Relaxed crystal structures

Sc5O7 (C2/m), relaxed in PBEsol:
{"group": "C2/m", "cell": {"a": 10.054, "b": 2.984, "c": 8.919, "beta": 105.45}, "sites": [["Sc", "2a", 0, 0, 0], ["Sc", "4i", 0.109, 0, 0.4167], ["Sc", "4i", 0.3024, 0, 0.1894], ["O", "2d", 0, 0.5, 0.5], ["O", "4i", 0.0447, 0, 0.7872], ["O", "4i", 0.2605, 0, 0.6428], ["O", "4i", 0.3426, 0, 0.9471]]}

Sc3SnO (P4/mbm), relaxed in r2SCAN:
{"group": "P4/mbm", "cell": {"a": 6.143, "c": 4.681}, "sites": [["Sc", "2a", 0, 0, 0], ["Sc", "4h", 0.2037, 0.7037, 0.5], ["Sn", "2d", 0, 0.5, 0], ["O", "2b", 0, 0, 0.5]]}

Sc9Cd3O2 (P-3m1), relaxed in r2SCAN:
{"group": "P-3m1", "cell": {"a": 6.302, "c": 7.726}, "sites": [["Sc", "3e", 0.5, 0, 0], ["Sc", "6i", 0.1683, 0.8317, 0.3312], ["Cd", "1a", 0, 0, 0], ["Cd", "2d", "1/3", "2/3", 0.6665], ["O", "2d", "1/3", "2/3", 0.1608]]}
